Relaxed surfaces of FeCo6 (I4/mmm)

Miller indices refer to the conventional cell with roughly a = 2.8 Å, c = 19.7 Å. A slab's termination, or an adsorbate's site, needn't be the most stable one. Unless it was free, the lattice is the bulk crystal's, which may come from another functional.

A (107) slab (24 Co and 4 Fe atoms, net moment 57.2 μB), relaxed in r2SCAN with the first 14 atoms held:
28
Lattice="2.808 0 0 -1.404 13.9153 0 0 0 20.1483" pbc="T T F"
Fe 1.404 2.009 5.833
Co 0 0.007 5.904
Co 1.404 5.994 5.906
Co 0 7.953 5.91
Co 1.404 9.943 5.891
Co 0 11.93 5.89
Co 0 4.02 5.954
Fe 1.404 0.033 7.83
Co 0 2.029 7.838
Co 0 5.999 7.833
Co 1.404 7.982 7.828
Co 0 9.95 7.808
Co 1.404 11.952 7.822
Co 1.404 4.031 7.852
Co 0 0.049 9.821
Co 0 4.012 9.849
Co 1.404 5.998 9.843
Co 0 7.979 9.824
Co 1.404 9.97 9.838
Co 1.404 2.034 9.873
Fe 0 11.967 9.854
Co 1.404 7.97 11.72
Co 1.404 0.069 11.763
Co 0 2.054 11.781
Co 1.404 4.041 11.767
Co 0 5.997 11.766
Fe 0 9.985 11.841
Co 1.404 11.991 11.772

A (107) slab with F added as an adsorbate (48 Co, 1 F and 8 Fe atoms, net moment 115.1 μB), relaxed in r2SCAN with the first 28 atoms held:
57
Lattice="5.616 0 0 -1.404 13.9153 0 0 0 20.1483" pbc="T T F"
Fe 1.404 2.009 5.833
Fe 4.212 2.009 5.833
Co 0 0.007 5.904
Co 2.808 0.007 5.904
Co 1.404 5.994 5.906
Co 4.212 5.994 5.906
Co 0 7.953 5.91
Co 2.808 7.953 5.91
Co 1.404 9.943 5.891
Co 4.212 9.943 5.891
Co 0 11.93 5.89
Co 2.808 11.93 5.89
Co 0 4.02 5.954
Co 2.808 4.02 5.954
Fe 1.404 0.033 7.83
Fe 4.212 0.033 7.83
Co 0 2.029 7.838
Co 2.808 2.029 7.838
Co 0 5.999 7.833
Co 2.808 5.999 7.833
Co 1.404 7.982 7.828
Co 4.212 7.982 7.828
Co 0 9.95 7.808
Co 2.808 9.95 7.808
Co 1.404 11.952 7.822
Co 4.212 11.952 7.822
Co 1.404 4.031 7.852
Co 4.212 4.031 7.852
Co 2.808 0.049 9.818
Co 0 0.057 9.813
Co 1.404 6.009 9.822
Co 4.213 6.004 9.81
Co 0.013 7.982 9.835
Co 2.796 7.98 9.834
Co 1.406 2.042 9.867
Co 4.211 2.042 9.867
Co 0.002 4.025 9.864
Co 2.805 4.024 9.865
Co 1.404 9.976 9.866
Co 4.212 9.971 9.861
Fe 0.002 11.967 9.855
Fe 2.806 11.968 9.855
Co -0.008 5.968 11.734
Co 2.816 5.974 11.731
Co 4.212 7.969 11.691
Co 1.393 0.101 11.755
Co 4.223 0.101 11.754
Co 0 2.049 11.785
Co 2.808 2.063 11.782
Co 1.403 4.016 11.788
Co 4.213 4.022 11.786
Co 1.404 7.916 11.779
Co 4.212 11.997 11.767
Co 1.405 12.084 11.778
Fe -0.061 9.992 11.898
Fe 2.869 9.992 11.897
F 1.405 9.491 13.225

A (107) slab (48 Co and 8 Fe atoms, net moment 114.4 μB), relaxed in r2SCAN with the first 28 atoms held:
56
Lattice="5.616 0 0 -1.404 13.9153 0 0 0 20.1483" pbc="T T F"
Fe 1.404 2.009 5.833
Fe 4.212 2.009 5.833
Co 0 0.007 5.904
Co 2.808 0.007 5.904
Co 1.404 5.994 5.906
Co 4.212 5.994 5.906
Co 0 7.953 5.91
Co 2.808 7.953 5.91
Co 1.404 9.943 5.891
Co 4.212 9.943 5.891
Co 0 11.93 5.89
Co 2.808 11.93 5.89
Co 0 4.02 5.954
Co 2.808 4.02 5.954
Fe 1.404 0.033 7.83
Fe 4.212 0.033 7.83
Co 0 2.029 7.838
Co 2.808 2.029 7.838
Co 0 5.999 7.833
Co 2.808 5.999 7.833
Co 1.404 7.982 7.828
Co 4.212 7.982 7.828
Co 0 9.95 7.808
Co 2.808 9.95 7.808
Co 1.404 11.952 7.822
Co 4.212 11.952 7.822
Co 1.404 4.031 7.852
Co 4.212 4.031 7.852
Co 0 0.05 9.821
Co 2.808 0.05 9.823
Co 1.404 6.011 9.827
Co 4.213 6.009 9.826
Co 0.001 7.982 9.834
Co 2.807 7.981 9.834
Co 1.405 9.972 9.843
Co 4.212 9.971 9.841
Co 1.404 2.038 9.87
Co 4.213 2.037 9.871
Co 0 4.026 9.87
Co 2.808 4.025 9.87
Fe 0 11.968 9.856
Fe 2.808 11.969 9.856
Co 0 5.986 11.749
Co 2.809 5.988 11.748
Co 1.406 7.976 11.725
Co 4.213 7.975 11.719
Co 1.401 0.074 11.764
Co 4.215 0.075 11.765
Co 0.001 2.049 11.783
Co 2.808 2.052 11.782
Co 1.404 4.025 11.791
Co 4.212 4.034 11.792
Fe -0.001 9.99 11.845
Fe 2.811 9.991 11.846
Co 1.404 11.996 11.775
Co 4.213 11.994 11.771
